Relaxed surfaces of SiSb4S8 (F-43m)

Miller indices refer to the conventional cell with roughly a = 11.1 Å. A slab's termination, or an adsorbate's site, needn't be the most stable one. Unless it was free, the lattice is the bulk crystal's, which may come from another functional.

A (100) slab (16 S, 8 Sb and 2 Si atoms), relaxed in r2SCAN:
26
Lattice="7.8139 0 0 0 7.8139 0 0 0 22.4364" pbc="T T F"
S 1.823 0 7.168
S 5.99 0 7.168
Sb 0 1.953 7.169
S 2.134 3.907 7.199
S 5.68 3.907 7.199
Sb 0 5.861 7.169
Si 3.907 3.907 8.408
S 0 1.848 9.645
S 0 5.966 9.645
Sb 1.924 0 9.675
Sb 5.89 0 9.675
S 3.907 2.16 9.667
S 3.907 5.654 9.667
S 1.747 0 12.769
S 6.067 0 12.769
Sb 3.907 1.983 12.761
S 2.059 3.907 12.791
S 5.755 3.907 12.791
Sb 3.907 5.831 12.761
Si 0 0 14.029
S 0 1.773 15.237
S 0 6.041 15.237
S 3.907 2.084 15.268
Sb 1.954 3.907 15.267
Sb 5.86 3.907 15.267
S 3.907 5.73 15.268

A (110) slab (40 S, 20 Sb and 5 Si atoms), relaxed in r2SCAN:
65
Lattice="7.8139 0 0 0 11.0506 0 0 0 33.6289" pbc="T T F"
S 0 4.022 6.983
Sb 0 7.683 7.143
S 0 10.156 7.076
Sb 1.726 3.882 8.725
Sb 6.088 3.882 8.725
S 1.761 7.154 8.774
S 6.053 7.154 8.774
Si 0 0.18 8.926
S 1.803 1.355 8.93
S 6.011 1.355 8.93
S 0 4.275 10.495
Sb 0 7.133 10.542
S 0 9.966 10.638
S 3.907 9.707 11.109
Sb 3.907 1.466 11.233
S 3.907 4.156 11.182
S 2.159 6.669 12.837
S 5.655 6.669 12.837
Si 3.907 5.444 12.913
Sb 2.097 9.612 12.872
Sb 5.717 9.612 12.872
S 2.096 1.22 13.003
S 5.718 1.22 13.003
S 3.907 4.238 14.677
S 3.907 9.643 14.702
Sb 3.907 1.211 14.863
Sb 0 6.724 14.915
S 0 4.12 14.999
S 0 9.64 15.059
S 1.733 1.036 16.814
S 6.081 1.036 16.814
Sb 1.855 4.124 16.814
Sb 5.959 4.124 16.814
S 1.804 6.685 16.814
S 6.01 6.685 16.814
Si 0 10.832 16.814
S 0 4.12 18.63
S 0 9.64 18.57
Sb 0 6.724 18.714
Sb 3.907 1.211 18.766
S 3.907 9.643 18.927
S 3.907 4.238 18.952
S 2.096 1.22 20.626
S 5.718 1.22 20.626
Si 3.907 5.444 20.716
S 2.159 6.669 20.792
S 5.655 6.669 20.792
Sb 2.097 9.612 20.757
Sb 5.717 9.612 20.757
Sb 3.907 1.466 22.396
S 3.907 4.156 22.447
S 3.907 9.707 22.52
S 0 9.966 22.991
S 0 4.275 23.133
Sb 0 7.133 23.087
Si 0 0.18 24.703
S 1.803 1.355 24.699
S 6.011 1.355 24.699
Sb 1.726 3.882 24.904
Sb 6.088 3.882 24.904
S 1.761 7.154 24.854
S 6.053 7.154 24.854
Sb 0 7.683 26.486
S 0 4.022 26.646
S 0 10.156 26.553

A (210) slab (40 S, 20 Sb and 5 Si atoms), relaxed in r2SCAN with the first 27 atoms held:
65
Lattice="11.0506 0 0 -5.5253 12.3549 0 0 0 27.694" pbc="T T F"
Si 0 0 11.376
S -1.281 10.636 11.949
S 4.294 10.703 11.927
Sb 1.316 10.59 11.964
Sb -1.316 4.354 12.082
S 1.281 4.369 12.128
S 6.757 4.391 12.195
S 1.231 0.551 13.028
Sb 4.21 0.588 13.141
S 6.807 0.573 13.095
S 4.294 6.594 13.296
S -1.281 6.661 13.274
Sb 1.316 6.707 13.259
Si 5.525 4.942 13.847
S -1.281 3.223 14.42
Sb 1.316 3.177 14.435
S 4.294 3.29 14.398
Sb 4.21 9.296 14.553
S 6.807 9.311 14.599
S 1.231 9.333 14.666
S 6.757 5.493 15.499
Sb -1.316 5.53 15.612
S 1.281 5.515 15.566
Sb -4.21 11.649 15.73
S 4.244 11.603 15.745
S -1.231 11.536 15.767
Si 0 9.884 16.318
S 6.936 6.651 7.113
S 0.917 6.706 7.229
Sb 3.393 6.737 7.303
Sb -3.927 8.845 8.145
S 3.91 8.942 8.233
S -1.402 9.021 8.334
Si -0.216 7.34 8.933
S -1.407 5.623 9.447
Sb 7.029 5.581 9.364
S 3.937 5.632 9.45
S 1.372 11.725 9.726
S -4.264 11.776 9.723
Sb -1.705 11.892 9.784
S 6.752 7.828 10.435
S 1.047 7.925 10.55
Sb 3.977 7.905 10.522
Sb 7.153 1.583 10.8
S 9.804 1.644 10.759
S 4.168 1.724 10.881
S 4.168 8.16 16.813
S -1.247 8.24 16.935
Sb 7.153 8.301 16.894
S 1.047 1.959 17.144
Sb 3.977 1.979 17.172
S 6.752 2.056 17.259
Sb 3.82 10.347 17.91
S -4.154 10.514 17.968
S 1.262 10.463 17.971
S -1.407 4.261 18.247
S 3.937 4.252 18.244
Sb 7.029 4.303 18.33
Si -0.216 2.544 18.761
S 9.649 0.863 19.36
S 3.91 0.942 19.461
Sb 7.123 1.039 19.549
Sb 3.393 3.146 20.391
S 0.917 3.178 20.465
S 6.936 3.233 20.581

A (310) slab (48 S, 24 Sb and 6 Si atoms), relaxed in r2SCAN with the first 32 atoms held:
78
Lattice="11.0506 0 0 0 17.4725 0 0 0 26.3444" pbc="T T F"
S 4.294 10.673 11.33
Sb 1.316 10.567 11.383
S 9.769 10.61 11.362
S 4.244 1.621 11.488
S 9.819 1.558 11.52
Sb 6.841 1.664 11.467
S 6.757 13.01 12.109
S 1.281 13.041 12.172
Sb 9.735 13.063 12.215
Si 0 0 12.299
S 1.281 4.431 12.425
Sb 9.735 4.41 12.382
S 6.757 4.463 12.488
Sb 6.841 15.808 13.131
S 4.244 15.852 13.109
S 9.819 15.915 13.077
Sb 1.316 6.906 13.214
S 9.769 6.863 13.235
S 4.294 6.799 13.267
S 1.231 0.779 13.856
S 6.807 0.81 13.919
Sb 4.21 0.832 13.963
Si 5.525 5.242 14.046
Sb 4.21 9.651 14.129
S 1.231 9.705 14.235
S 6.807 9.673 14.172
S 4.294 3.684 14.825
Sb 1.316 3.578 14.878
S 9.769 3.621 14.856
S 9.819 12.041 15.014
S 4.244 12.104 14.983
Sb 6.841 12.148 14.961
S 6.926 5.97 7.11
S 0.856 6.028 7.206
Sb 3.33 6.062 7.289
Sb 7.089 8.296 7.825
S 3.853 8.376 7.895
S 9.604 8.49 7.977
Si 10.796 6.914 8.807
S 1.379 11.352 9.003
S 6.768 11.419 9.011
Sb 9.316 11.559 9.047
Sb 7.015 5.239 9.477
S 3.881 5.285 9.573
S 9.613 5.293 9.611
Sb 1.653 13.687 9.739
S 4.266 13.775 9.751
S 9.671 13.865 9.824
S 6.708 7.607 10.228
S 0.997 7.715 10.322
Sb 3.919 7.681 10.306
Si 5.514 12.219 10.584
Sb 3.938 16.665 10.746
S 1.303 16.687 10.763
S 6.807 16.663 10.774
S 6.829 6.027 15.582
Sb 9.463 6.05 15.598
S 1.282 6.051 15.571
Si 11.039 10.495 15.76
S 6.522 15 16.022
Sb 9.445 15.033 16.038
S 1.183 15.108 16.117
S 4.146 8.849 16.521
S 9.791 8.939 16.594
Sb 7.178 9.027 16.605
S 4.088 17.422 16.734
S 9.406 17.429 16.772
Sb 1.49 0.003 16.867
Sb 3.791 11.155 17.297
S 1.243 11.295 17.334
S 6.905 11.362 17.341
Si 5.271 15.8 17.537
S 4.079 14.225 18.368
S 9.378 14.338 18.449
Sb 1.563 14.418 18.52
S 6.382 16.686 19.138
Sb 8.856 16.652 19.055
S 1.401 16.745 19.235
